Relaxed crystal structures

LaCuS2 (Pnma), relaxed in PBE:
{"group": "Pnma", "cell": {"a": 14.424, "b": 4.132, "c": 6.334}, "sites": [["La", "4c", 0.1352, 0.25, 0.0149], ["Cu", "4c", 0.958, 0.25, 0.3709], ["S", "4c", 0.8064, 0.25, 0.2541], ["S", "4c", 0.9677, 0.25, 0.7456]]}

YCuS2 (R-3m), relaxed in PBE:
{"group": "R-3m", "cell": {"a": 4.111, "c": 21.172}, "sites": [["Cu", "3a", 0, 0, 0], ["Y", "3b", 0, 0, 0.5], ["S", "6c", 0, 0, 0.1007]]}

LaCuSeS (Pnma), relaxed in PBE:
{"group": "Pnma", "cell": {"a": 14.253, "b": 4.264, "c": 6.629}, "sites": [["La", "4c", 0.1397, 0.25, -0.0022], ["Cu", "4c", 0.9559, 0.25, 0.3574], ["S", "4c", 0.8033, 0.25, 0.2483], ["Se", "4c", 0.9597, 0.25, 0.7403]]}

CuAlS2 (Pnma), relaxed in PBE:
{"group": "Pnma", "cell": {"a": 6.148, "b": 3.723, "c": 15.301}, "sites": [["Cu", "4c", 0.3971, 0.25, 0.1441], ["Al", "4c", 0.1615, 0.25, 0.8245], ["S", "4c", 0.2396, 0.25, 0.4014], ["S", "4c", 0.2844, 0.25, 0.6827]]}

CuAlSeS (Pnma), relaxed in PBE:
{"group": "Pnma", "cell": {"a": 6.195, "b": 3.841, "c": 15.757}, "sites": [["Cu", "4c", 0.3857, 0.25, 0.1491], ["Al", "4c", 0.1555, 0.25, 0.8222], ["Se", "4c", 0.2402, 0.25, 0.4058], ["S", "4c", 0.2804, 0.25, 0.6848]]}

CuAlTeS (Pnma), relaxed in PBE:
{"group": "Pnma", "cell": {"a": 6.293, "b": 4.039, "c": 16.457}, "sites": [["Cu", "4c", 0.3673, 0.25, 0.1548], ["Al", "4c", 0.1465, 0.25, 0.8183], ["Te", "4c", 0.2357, 0.25, 0.4092], ["S", "4c", 0.2763, 0.25, 0.6873]]}

CuAlTeSe (Pnma), relaxed in PBE:
{"group": "Pnma", "cell": {"a": 6.581, "b": 4.131, "c": 16.622}, "sites": [["Cu", "4c", 0.382, 0.25, 0.1491], ["Al", "4c", 0.156, 0.25, 0.8208], ["Te", "4c", 0.2351, 0.25, 0.4097], ["Se", "4c", 0.2794, 0.25, 0.6825]]}
